Relaxed structures: amorphous Y0.8Hf0.2O0.97N0.42 on 4H-SiC

The learned potential PET-MAD made the insulator by melting and quenching. DFT then relaxed each cell, the stacks only partly.

A periodic stack with two interfaces, and hydrogen caps where the channel is cut (C120H24Hf8N20O46Si120Y32), relaxed in r2SCAN:
370
Lattice="9.2284 5.328 0 -9.2284 5.328 0 0 0 47.6252" pbc="T T T"
Si 1.577 2.679 0.009
Si 6.186 5.347 0.001
Si 4.542 7.929 0.026
Si 3.055 5.323 0.051
Si -6.16 5.299 0.376
C -0.008 1.84 0.579
C 1.53 4.438 0.633
C 4.623 4.436 0.595
C -1.585 4.461 0.577
C 7.731 4.487 0.585
C -3.076 7.111 0.6
C -0.018 7.099 0.583
C 6.132 7.111 0.618
C 1.508 9.768 0.584
C -4.632 4.397 0.657
C -6.137 7.092 0.655
C 3.026 7.089 0.665
Si -0.011 1.791 2.479
Si -1.543 4.449 2.471
Si 1.525 4.443 2.506
Si 4.624 4.438 2.501
Si 7.702 4.451 2.475
Si -3.066 7.106 2.485
Si -0.004 7.096 2.471
Si 3.062 7.096 2.523
Si 6.153 7.102 2.504
Si 1.521 9.761 2.526
Si 3.081 1.778 2.563
Si -4.608 4.428 2.555
C -1.538 0.888 3.142
C 1.538 0.888 3.142
C -6.152 3.552 3.142
C -3.076 3.552 3.142
C 0 3.552 3.142
C 3.076 3.552 3.142
C 6.152 3.552 3.142
C -4.614 6.216 3.142
C -1.538 6.216 3.142
C 1.538 6.216 3.142
C 4.614 6.216 3.142
C 0 8.88 3.142
Si -1.538 0.888 5.036
Si 1.538 0.888 5.036
Si -6.152 3.552 5.036
Si -3.076 3.552 5.036
Si 0 3.552 5.036
Si 3.076 3.552 5.036
Si 6.152 3.552 5.036
Si -4.614 6.216 5.036
Si -1.538 6.216 5.036
Si 1.538 6.216 5.036
Si 4.614 6.216 5.036
Si 0 8.88 5.036
C -3.076 1.776 5.666
C 0 1.776 5.666
C 3.076 1.776 5.666
C -7.69 4.44 5.666
C -4.614 4.44 5.666
C -1.538 4.44 5.666
C 1.538 4.44 5.666
C 4.614 4.44 5.666
C 7.69 4.44 5.666
C -3.076 7.104 5.666
C 0 7.104 5.666
C 3.076 7.104 5.666
Si -3.076 1.776 7.554
Si 0 1.776 7.554
Si 3.076 1.776 7.554
Si -7.69 4.44 7.554
Si -4.614 4.44 7.554
Si -1.538 4.44 7.554
Si 1.538 4.44 7.554
Si 4.614 4.44 7.554
Si 7.69 4.44 7.554
Si -3.076 7.104 7.554
Si 0 7.104 7.554
Si 3.076 7.104 7.554
C 0 0 8.178
C -4.614 2.664 8.178
C -1.538 2.664 8.178
C 1.538 2.664 8.178
C 4.614 2.664 8.178
C -6.152 5.328 8.178
C -3.076 5.328 8.178
C 0 5.328 8.178
C 3.076 5.328 8.178
C 6.152 5.328 8.178
C -1.538 7.992 8.178
C 1.538 7.992 8.178
Si 0 0 10.071
Si -4.614 2.664 10.071
Si -1.538 2.664 10.071
Si 1.538 2.664 10.071
Si 4.614 2.664 10.071
Si -6.152 5.328 10.071
Si -3.076 5.328 10.071
Si 0 5.328 10.071
Si 3.076 5.328 10.071
Si 6.152 5.328 10.071
Si -1.538 7.992 10.071
Si 1.538 7.992 10.071
C -3.076 1.776 10.702
C 0 1.776 10.702
C 3.076 1.776 10.702
C -7.69 4.44 10.702
C -4.614 4.44 10.702
C -1.538 4.44 10.702
C 1.538 4.44 10.702
C 4.614 4.44 10.702
C 7.69 4.44 10.702
C -3.076 7.104 10.702
C 0 7.104 10.702
C 3.076 7.104 10.702
H -3.076 1.776 11.772
H 0 1.776 11.772
H 3.076 1.776 11.772
H -7.69 4.44 11.772
H -4.614 4.44 11.772
H -1.538 4.44 11.772
H 1.538 4.44 11.772
H 4.614 4.44 11.772
H 7.69 4.44 11.772
H -3.076 7.104 11.772
H 0 7.104 11.772
H 3.076 7.104 11.772
H -3.076 1.776 15.632
H 0 1.776 15.632
H 3.076 1.776 15.632
H -7.69 4.44 15.632
H -4.614 4.44 15.632
H -1.538 4.44 15.632
H 1.538 4.44 15.632
H 4.614 4.44 15.632
H 7.69 4.44 15.632
H -3.076 7.104 15.632
H 0 7.104 15.632
H 3.076 7.104 15.632
C -3.076 1.776 16.702
C 0 1.776 16.702
C 3.076 1.776 16.702
C -7.69 4.44 16.702
C -4.614 4.44 16.702
C -1.538 4.44 16.702
C 1.538 4.44 16.702
C 4.614 4.44 16.702
C 7.69 4.44 16.702
C -3.076 7.104 16.702
C 0 7.104 16.702
C 3.076 7.104 16.702
Si 0 0 17.333
Si -4.614 2.664 17.333
Si -1.538 2.664 17.333
Si 1.538 2.664 17.333
Si 4.614 2.664 17.333
Si -6.152 5.328 17.333
Si -3.076 5.328 17.333
Si 0 5.328 17.333
Si 3.076 5.328 17.333
Si 6.152 5.328 17.333
Si -1.538 7.992 17.333
Si 1.538 7.992 17.333
C 0 0 19.227
C -4.614 2.664 19.227
C -1.538 2.664 19.227
C 1.538 2.664 19.227
C 4.614 2.664 19.227
C -6.152 5.328 19.227
C -3.076 5.328 19.227
C 0 5.328 19.227
C 3.076 5.328 19.227
C 6.152 5.328 19.227
C -1.538 7.992 19.227
C 1.538 7.992 19.227
Si -3.076 1.776 19.85
Si 0 1.776 19.85
Si 3.076 1.776 19.85
Si -7.69 4.44 19.85
Si -4.614 4.44 19.85
Si -1.538 4.44 19.85
Si 1.538 4.44 19.85
Si 4.614 4.44 19.85
Si 7.69 4.44 19.85
Si -3.076 7.104 19.85
Si 0 7.104 19.85
Si 3.076 7.104 19.85
C -3.076 1.776 21.738
C 0 1.776 21.738
C 3.076 1.776 21.738
C -7.69 4.44 21.738
C -4.614 4.44 21.738
C -1.538 4.44 21.738
C 1.538 4.44 21.738
C 4.614 4.44 21.738
C 7.69 4.44 21.738
C -3.076 7.104 21.738
C 0 7.104 21.738
C 3.076 7.104 21.738
Si -1.538 0.888 22.369
Si 1.538 0.888 22.369
Si -6.152 3.552 22.369
Si -3.076 3.552 22.369
Si 0 3.552 22.369
Si 3.076 3.552 22.369
Si 6.152 3.552 22.369
Si -4.614 6.216 22.369
Si -1.538 6.216 22.369
Si 1.538 6.216 22.369
Si 4.614 6.216 22.369
Si 0 8.88 22.369
C -1.538 0.888 24.262
C 1.538 0.888 24.262
C -6.152 3.552 24.262
C -3.076 3.552 24.262
C 0 3.552 24.262
C 3.076 3.552 24.262
C 6.152 3.552 24.262
C -4.614 6.216 24.262
C -1.538 6.216 24.262
C 1.538 6.216 24.262
C 4.614 6.216 24.262
C 0 8.88 24.262
Si 0.006 1.759 24.835
Si -1.538 4.442 24.795
Si 3.077 1.778 24.934
Si -4.622 4.446 24.932
Si 1.562 4.439 24.861
Si -3.087 7.115 24.916
Si 0.006 7.112 24.873
Si 6.141 7.095 24.863
Si -1.541 9.765 24.893
Si 1.544 9.756 24.93
Si 4.618 4.432 24.952
Si 3.078 7.104 24.965
C 0.002 1.75 26.728
C -1.504 4.43 26.723
C 7.706 4.457 26.746
C 3.049 1.779 26.832
C -4.587 4.447 26.842
C 1.583 4.429 26.759
C 4.633 4.42 26.85
C -3.062 7.112 26.788
C 0.005 7.11 26.808
C 6.141 7.099 26.796
C 1.542 9.742 26.828
C 3.083 7.084 26.875
Si -1.528 2.634 27.004
Si 0.066 5.326 27.029
Si 1.483 2.681 27.415
Si 6.179 5.303 27.424
Si -3.025 5.36 27.386
Si 0 10.642 27.42
Si -6.16 5.322 27.46
Si -1.549 8.04 27.451
Si 3.108 5.284 27.625
Si -4.61 7.957 27.567
Si 1.554 7.964 27.567
Si 4.61 7.986 27.556
O 1.181 2.717 28.991
O -2.659 5.264 28.976
O 0.006 0.093 29.052
O -6.157 5.322 29.106
O 6.314 5.389 29.053
N -1.441 8.185 29.119
N -4.5 2.625 29.24
N 3.011 5.117 29.289
N -4.604 7.791 29.258
N 1.403 7.916 29.287
Y 2.728 1.923 30.201
Y -4.311 4.613 30.285
Y -0.991 6.283 30.297
Hf 0.209 9.184 30.276
Y 6.085 3.633 30.4
Y -2.764 1.7 30.51
Y 2.963 6.809 30.504
O -2.13 4.861 31.611
N -1.256 8.219 31.707
O -1.007 1.783 31.822
O 0.57 5.773 31.758
O -5.163 5.996 31.778
O -4.239 2.939 31.887
N 5.761 5.488 32.062
N 1.039 9.665 32.272
O 1.987 2.568 32.411
Y -0.185 3.727 32.407
O 3.129 6.21 32.835
Y 3.545 4.058 32.921
Y 7.945 5.155 32.905
Y -3.221 6.146 33.08
Y 0.387 7.513 33.187
Y -6.692 5.709 33.252
Hf 4.975 6.953 33.304
O -3.949 8.2 33.364
O -0.039 4.111 34.507
O -1.684 6.837 34.525
O -2.637 1.884 34.631
N -4.525 5.275 34.713
O 7.809 4.517 34.953
O 3.272 3.884 35.067
O 4.031 7.15 35.291
O 0.959 7.521 35.346
Y -3.085 8.42 35.339
O -7.258 6.127 35.551
Y 1.18 2.98 35.81
Y -3.605 3.467 35.943
Y -0.425 5.877 36.023
Hf 3.478 5.532 36.203
Hf -5.357 5.985 36.372
Y 7.449 6.022 36.514
O 5.428 4.864 36.613
Y 1.357 9.191 36.62
O 1.532 4.905 36.861
O -0.434 2.364 37.096
O -2.229 4.765 37.161
N -5.419 4.252 37.323
N -4.118 7.357 37.387
O -0.399 9.958 37.721
O -3.261 2.2 37.899
N -0.695 6.693 38.137
O 3.586 5.894 38.212
O 1.853 8.016 38.423
Hf -2.648 6.305 38.555
Hf 3.962 7.902 38.631
Y 5.054 3.996 38.699
Y -1.445 3.381 38.764
Y 1.381 5.804 38.996
Y -0.296 8.459 39.362
O -2.534 8.187 39.722
O 0.373 4.102 40.008
N -2.691 4.932 40.147
N 4.14 7.825 40.614
O 0.541 6.948 40.704
N 4.321 4.446 40.767
Y -0.713 5.47 41.54
Hf -4.023 3.974 41.554
Hf 4.835 6.179 41.911
Y -3.356 8.306 41.908
Y 2.386 3.728 42.141
N -3.136 2.536 42.572
O -1.85 6.944 42.744
O 6.217 4.844 42.977
O 0.643 4.709 43.108
O -4.801 4.928 43.152
O 3.421 5.687 43.23
O 1.67 2.031 43.266
O 4.196 2.815 43.261
Y -5.878 6.552 44.479
Y -3.577 3.407 44.728
Y 7.949 4.641 44.741
Y 1.666 6.265 44.714
Y 0.206 2.893 44.767
Y 4.645 4.442 44.817
Y -1.772 6.3 44.858
N 0.203 0.365 45.765
N 0.019 5.193 45.795
N -1.56 8.149 45.839
O -1.727 2.738 45.899
N -3.453 5.31 45.853
O 1.546 7.964 45.944
O 1.856 2.649 46.017
O 4.5 2.606 45.97
O 3.062 5.307 46.023
O 6.223 5.363 45.964
O 4.399 7.825 46.044
Si 0.047 0.114 47.439
Si -3.156 5.337 47.538
Si -0.02 5.308 47.515
Si -1.531 8.04 47.543
Si -1.595 2.7 47.565
Si -4.596 7.971 47.609
Si 1.51 7.977 47.563

A periodic stack with two interfaces, and hydrogen caps where the channel is cut (C120H24Hf8N20O46Si120Y32), relaxed in r2SCAN:
370
Lattice="9.2284 5.328 0 -9.2284 5.328 0 0 0 45.2507" pbc="T T T"
Si -3.008 5.427 0.003
Si -1.625 7.876 0.046
Si 0.106 5.4 0.054
Si 3.097 5.286 0.364
C -0.087 1.714 0.515
C 3.054 1.804 0.576
C -4.553 4.439 0.586
C -7.613 4.459 0.6
C -1.475 4.501 0.628
C 4.666 4.452 0.613
C 3.037 7.078 0.61
C 6.104 7.118 0.642
C -1.533 9.71 0.554
C 1.552 4.379 0.666
C -3.189 7.144 0.684
C -0.006 7.138 0.676
Si -0.019 1.75 2.457
Si -3.083 1.779 2.513
Si 3.078 1.777 2.476
Si -7.683 4.444 2.485
Si -4.594 4.443 2.494
Si 4.633 4.433 2.534
Si -1.526 4.455 2.51
Si -3.107 7.112 2.518
Si -0.004 7.118 2.526
Si 3.064 7.101 2.541
Si -1.533 9.756 2.477
Si 1.535 4.42 2.56
C -1.538 0.888 3.142
C 1.538 0.888 3.142
C -6.152 3.552 3.142
C -3.076 3.552 3.142
C 0 3.552 3.142
C 3.076 3.552 3.142
C 6.152 3.552 3.142
C -4.614 6.216 3.142
C -1.538 6.216 3.142
C 1.538 6.216 3.142
C 4.614 6.216 3.142
C 0 8.88 3.142
Si -1.538 0.888 5.036
Si 1.538 0.888 5.036
Si -6.152 3.552 5.036
Si -3.076 3.552 5.036
Si 0 3.552 5.036
Si 3.076 3.552 5.036
Si 6.152 3.552 5.036
Si -4.614 6.216 5.036
Si -1.538 6.216 5.036
Si 1.538 6.216 5.036
Si 4.614 6.216 5.036
Si 0 8.88 5.036
C -3.076 1.776 5.666
C 0 1.776 5.666
C 3.076 1.776 5.666
C -7.69 4.44 5.666
C -4.614 4.44 5.666
C -1.538 4.44 5.666
C 1.538 4.44 5.666
C 4.614 4.44 5.666
C 7.69 4.44 5.666
C -3.076 7.104 5.666
C 0 7.104 5.666
C 3.076 7.104 5.666
Si -3.076 1.776 7.554
Si 0 1.776 7.554
Si 3.076 1.776 7.554
Si -7.69 4.44 7.554
Si -4.614 4.44 7.554
Si -1.538 4.44 7.554
Si 1.538 4.44 7.554
Si 4.614 4.44 7.554
Si 7.69 4.44 7.554
Si -3.076 7.104 7.554
Si 0 7.104 7.554
Si 3.076 7.104 7.554
C 0 0 8.178
C -4.614 2.664 8.178
C -1.538 2.664 8.178
C 1.538 2.664 8.178
C 4.614 2.664 8.178
C -6.152 5.328 8.178
C -3.076 5.328 8.178
C 0 5.328 8.178
C 3.076 5.328 8.178
C 6.152 5.328 8.178
C -1.538 7.992 8.178
C 1.538 7.992 8.178
Si 0 0 10.071
Si -4.614 2.664 10.071
Si -1.538 2.664 10.071
Si 1.538 2.664 10.071
Si 4.614 2.664 10.071
Si -6.152 5.328 10.071
Si -3.076 5.328 10.071
Si 0 5.328 10.071
Si 3.076 5.328 10.071
Si 6.152 5.328 10.071
Si -1.538 7.992 10.071
Si 1.538 7.992 10.071
C -3.076 1.776 10.702
C 0 1.776 10.702
C 3.076 1.776 10.702
C -7.69 4.44 10.702
C -4.614 4.44 10.702
C -1.538 4.44 10.702
C 1.538 4.44 10.702
C 4.614 4.44 10.702
C 7.69 4.44 10.702
C -3.076 7.104 10.702
C 0 7.104 10.702
C 3.076 7.104 10.702
H -3.076 1.776 11.772
H 0 1.776 11.772
H 3.076 1.776 11.772
H -7.69 4.44 11.772
H -4.614 4.44 11.772
H -1.538 4.44 11.772
H 1.538 4.44 11.772
H 4.614 4.44 11.772
H 7.69 4.44 11.772
H -3.076 7.104 11.772
H 0 7.104 11.772
H 3.076 7.104 11.772
H -3.076 1.776 15.632
H 0 1.776 15.632
H 3.076 1.776 15.632
H -7.69 4.44 15.632
H -4.614 4.44 15.632
H -1.538 4.44 15.632
H 1.538 4.44 15.632
H 4.614 4.44 15.632
H 7.69 4.44 15.632
H -3.076 7.104 15.632
H 0 7.104 15.632
H 3.076 7.104 15.632
C -3.076 1.776 16.702
C 0 1.776 16.702
C 3.076 1.776 16.702
C -7.69 4.44 16.702
C -4.614 4.44 16.702
C -1.538 4.44 16.702
C 1.538 4.44 16.702
C 4.614 4.44 16.702
C 7.69 4.44 16.702
C -3.076 7.104 16.702
C 0 7.104 16.702
C 3.076 7.104 16.702
Si 0 0 17.333
Si -4.614 2.664 17.333
Si -1.538 2.664 17.333
Si 1.538 2.664 17.333
Si 4.614 2.664 17.333
Si -6.152 5.328 17.333
Si -3.076 5.328 17.333
Si 0 5.328 17.333
Si 3.076 5.328 17.333
Si 6.152 5.328 17.333
Si -1.538 7.992 17.333
Si 1.538 7.992 17.333
C 0 0 19.227
C -4.614 2.664 19.227
C -1.538 2.664 19.227
C 1.538 2.664 19.227
C 4.614 2.664 19.227
C -6.152 5.328 19.227
C -3.076 5.328 19.227
C 0 5.328 19.227
C 3.076 5.328 19.227
C 6.152 5.328 19.227
C -1.538 7.992 19.227
C 1.538 7.992 19.227
Si -3.076 1.776 19.85
Si 0 1.776 19.85
Si 3.076 1.776 19.85
Si -7.69 4.44 19.85
Si -4.614 4.44 19.85
Si -1.538 4.44 19.85
Si 1.538 4.44 19.85
Si 4.614 4.44 19.85
Si 7.69 4.44 19.85
Si -3.076 7.104 19.85
Si 0 7.104 19.85
Si 3.076 7.104 19.85
C -3.076 1.776 21.738
C 0 1.776 21.738
C 3.076 1.776 21.738
C -7.69 4.44 21.738
C -4.614 4.44 21.738
C -1.538 4.44 21.738
C 1.538 4.44 21.738
C 4.614 4.44 21.738
C 7.69 4.44 21.738
C -3.076 7.104 21.738
C 0 7.104 21.738
C 3.076 7.104 21.738
Si -1.538 0.888 22.369
Si 1.538 0.888 22.369
Si -6.152 3.552 22.369
Si -3.076 3.552 22.369
Si 0 3.552 22.369
Si 3.076 3.552 22.369
Si 6.152 3.552 22.369
Si -4.614 6.216 22.369
Si -1.538 6.216 22.369
Si 1.538 6.216 22.369
Si 4.614 6.216 22.369
Si 0 8.88 22.369
C -1.538 0.888 24.262
C 1.538 0.888 24.262
C -6.152 3.552 24.262
C -3.076 3.552 24.262
C 0 3.552 24.262
C 3.076 3.552 24.262
C 6.152 3.552 24.262
C -4.614 6.216 24.262
C -1.538 6.216 24.262
C 1.538 6.216 24.262
C 4.614 6.216 24.262
C 0 8.88 24.262
Si -3.071 1.787 24.873
Si 0.004 1.777 24.927
Si 3.073 1.784 24.893
Si -7.699 4.449 24.926
Si -4.623 4.429 24.86
Si -1.525 4.443 24.9
Si 1.537 4.441 24.923
Si 4.611 4.434 24.854
Si -3.073 7.094 24.88
Si 0.006 7.109 24.918
Si 3.075 7.106 24.913
Si -1.534 9.753 24.871
C -4.633 4.409 26.705
C -3.073 7.069 26.75
C -3.047 1.809 26.815
C -0.006 1.778 26.826
C 3.079 1.814 26.777
C 1.547 4.444 26.828
C 4.614 4.43 26.753
C -7.708 4.479 26.834
C -1.516 4.459 26.78
C 0.034 7.136 26.818
C 3.102 7.098 26.809
C -1.541 9.722 26.79
Si 6.158 5.333 27.1
Si -3.108 5.273 27.308
Si -6.126 5.364 27.325
Si -4.602 2.67 27.435
Si -4.577 7.978 27.389
Si -1.494 2.714 27.481
Si 1.525 2.663 27.469
Si 3.099 5.324 27.453
Si 9.161 5.344 27.545
Si 0.023 5.37 27.455
Si -1.549 7.924 27.459
Si 1.596 8.029 27.477
O -3.271 5.11 28.931
O -5.924 5.458 28.945
O -4.44 7.997 29.017
O 1.498 2.643 29.12
O -4.509 2.755 29.091
O -1.51 2.855 29.1
O 3.307 5.244 29.053
O 0.057 5.497 29.081
N 8.771 5.312 29.207
N -1.671 7.825 29.191
N 1.807 8.134 29.186
Hf -6.055 3.845 30.162
Y 6.712 4.406 30.155
Hf -2.792 6.465 30.224
Y 3.196 2.035 30.457
Y 0.163 7.64 30.458
Y 0.262 4.011 30.682
Y -2.84 3.05 30.787
Hf 0.216 0.378 31.049
Y 3.211 5.598 31.107
N -1.951 5.057 31.436
N -6.994 5.274 31.361
O -3.787 7.628 31.499
O -0.828 2.088 31.626
O 1.105 6.113 31.618
N 2.333 3.599 31.721
N -0.907 9.461 31.732
O 4.095 8.24 31.799
O 5.302 5.328 31.852
Y 5.919 3.525 33.289
Y -6.212 4.646 33.486
Y -2.494 5.324 33.686
Y 0.843 6.194 33.776
O -2.877 3.11 33.889
Y 2.215 3.095 33.904
Y -0.956 2.058 33.973
O -4.542 6.001 33.967
Y 4.806 6.744 33.967
O 1.517 8.32 33.98
Y -0.232 9.522 34.039
O -0.002 4.116 34.094
O -1.534 7.482 34.115
N 1.121 0.859 34.156
O 6.95 5.38 34.23
N 2.831 5.759 34.645
O 4.298 3.378 34.732
O -5.262 3.291 35.171
O 0.418 6.393 36.015
O 1.894 3.342 36.133
N -2.442 5.476 36.14
Y -4.495 6.889 36.055
Y 2.254 7.684 36.132
O 5.085 6.331 36.242
Y -3.281 3.312 36.304
O -0.092 9.483 36.294
N -1.12 2.145 36.365
Hf -1.355 7.223 36.425
Y -0.046 4.178 36.536
Hf 3.442 4.744 36.478
Y 1.065 0.916 36.598
Y 7.038 5.345 36.594
O -2.882 8.504 36.565
O -6.03 5.837 37.198
O 4.021 3.105 37.709
N 2.689 6.134 37.856
O -1.285 7.105 38.416
O -3.213 3.299 38.511
N 1.138 1.677 38.724
O -0.552 4.393 38.718
N 6.414 5.406 38.723
Y -3.198 8.537 38.927
Y 4.762 6.733 38.986
Hf -6.092 6.979 38.958
Y -0.972 2.135 39.287
O -3.979 6.373 39.281
Hf -2.451 5.129 39.373
Y 0.787 6.098 39.49
O 4.008 3.225 40.397
O -1.074 6.186 40.806
O -6.318 6.177 40.981
O -2.598 8.513 41.082
O -2.28 1.342 41.166
O -0.03 2.818 41.224
N -3.131 4.348 41.168
O 1.64 5.098 41.218
O 4.25 6.632 41.236
O 1.38 7.966 41.284
Y 2.171 3.016 41.666
Y 5.287 4.619 41.85
Y -4.136 6.601 41.912
Hf -3.494 2.626 42.125
Y -0.758 8.165 42.054
Y -7.097 4.564 42.222
Y -0.941 4.666 42.326
Y 2.384 6.571 42.615
Y -0.716 1.384 42.686
N 4.34 3.028 43.33
N 0.179 10.108 43.368
O 1.241 2.559 43.594
N -1.986 2.951 43.559
O -5.777 5.419 43.606
O 6.283 5.502 43.593
N -2.603 5.968 43.603
O 4.261 7.9 43.603
O 0.529 5.54 43.716
N -1.863 7.221 43.658
Si 4.528 2.741 45.041
Si 0.051 10.483 45.103
Si 1.469 2.595 45.21
Si -1.653 2.747 45.231
Si -6.057 5.367 45.221
Si 6.198 5.363 45.218
Si 1.511 8.023 45.161
Si 4.57 7.987 45.237
